Relaxed point defects in CeN (Fm-3m)

Each is one defect in a periodic cell, named by the atoms that it adds and removes. Nearby atoms may have rearranged, and its site needn't be the most stable one. Unless it was free, the lattice is the bulk crystal's, which may come from another functional.

O in place of one N atom (Ce27N26O, net moment 19.4 μB), relaxed in r2SCAN:
54
Lattice="-7.62 0 7.62 0 -7.62 7.62 15.2399 15.2399 -15.2399" pbc="T T T"
Ce 10.16 10.16 -10.139
N 7.62 7.62 -7.62
Ce 10.16 7.62 -7.62
N 12.7 7.62 -7.62
Ce 7.62 10.16 -7.62
N 10.16 10.16 -7.642
N 7.62 12.7 -7.62
Ce 5.08 5.08 -5.08
Ce 10.16 5.101 -5.08
Ce 7.62 7.62 -5.08
N 10.16 7.598 -5.08
Ce 5.101 10.16 -5.08
N 7.598 10.16 -5.08
N 2.54 2.54 -2.518
Ce 5.08 2.54 -2.54
Ce 2.54 5.08 -2.54
N 5.08 5.08 -2.54
Ce 7.619 5.081 -2.539
N 10.16 5.074 -2.546
Ce 5.081 7.619 -2.539
N 7.62 7.62 -2.54
N 5.074 10.16 -2.546
N 2.54 0.006 0.006
N 0.006 2.54 0.006
Ce 2.54 2.54 -0.021
N 5.074 2.54 0.006
N 2.54 5.074 0.006
Ce 5.081 5.081 -0.001
Ce 7.619 7.619 -0.001
Ce 0 -2.54 2.54
N 2.54 -2.518 2.54
Ce -2.54 0 2.54
N 0.006 0.006 2.54
Ce 2.54 -0.021 2.54
N 5.074 0.006 2.54
N -2.518 2.54 2.54
Ce -0.021 2.54 2.54
O 2.54 2.54 2.54
N 0.006 5.074 2.54
N 5.074 5.074 2.54
Ce 0 -5.08 5.08
Ce -2.539 -2.539 5.081
N 0 -2.54 5.08
Ce -5.08 0 5.08
N -2.54 0 5.08
Ce -0.001 -0.001 5.081
N 2.54 0.006 5.074
N 0.006 2.54 5.074
Ce -2.54 -5.08 7.62
Ce -5.08 -2.54 7.62
N -2.54 -2.54 7.62
Ce -0.001 -2.539 7.619
Ce -2.539 -0.001 7.619
Ce -5.08 -5.08 10.16
